Relaxed surfaces of Th2Ru2Pb (Cmmm)

Miller indices refer to the conventional cell with roughly a = 4.1 Å, b = 15.4 Å, c = 3.9 Å. A slab's termination, or an adsorbate's site, needn't be the most stable one. Unless it was free, the lattice is the bulk crystal's, which may come from another functional.

A (010) slab (1 Pb, 2 Ru and 2 Th atoms), relaxed in RPBE with the first 3 atoms held:
5
Lattice="3.878 0 0 0 4.017 0 0 0 21.2008" pbc="T T F"
Th 1.939 0 6.605
Ru 0 2.009 7.149
Ru 0 0 9.297
Th 1.939 2.009 9.792
Pb 0 0 12.227

A (010) slab with N added as an adsorbate (1 N, 2 Pb, 4 Ru and 4 Th atoms), relaxed in RPBE with the first 4 atoms held:
11
Lattice="3.878 4.017 0 -3.878 4.017 0 0 0 21.2008" pbc="T T F"
Pb 0 0 6.479
Pb 0 4.017 6.479
Th -1.939 2.009 8.939
Th 1.939 2.009 8.939
Ru 0 4.058 9.325
Ru 0 0.017 9.472
Ru 0 2.317 11.445
Ru 0 5.816 11.395
Th -2.089 3.833 12.266
Th 2.089 3.833 12.266
N 0 0.859 13.04

A (010) slab with N added as an adsorbate (1 N, 2 Pb, 4 Ru and 4 Th atoms), relaxed in RPBE with the first 4 atoms held:
11
Lattice="3.878 4.017 0 -3.878 4.017 0 0 0 21.2008" pbc="T T F"
Pb 0 0 6.479
Pb 0 4.017 6.479
Th -1.939 2.009 8.939
Th 1.939 2.009 8.939
Ru 0.002 4.017 9.399
Ru 3.876 4.017 9.399
Ru -0.342 2.01 11.445
N -1.939 6.022 11.395
Ru 0.342 6.027 11.445
Th -1.939 3.98 12.313
Th 1.939 4.052 12.305
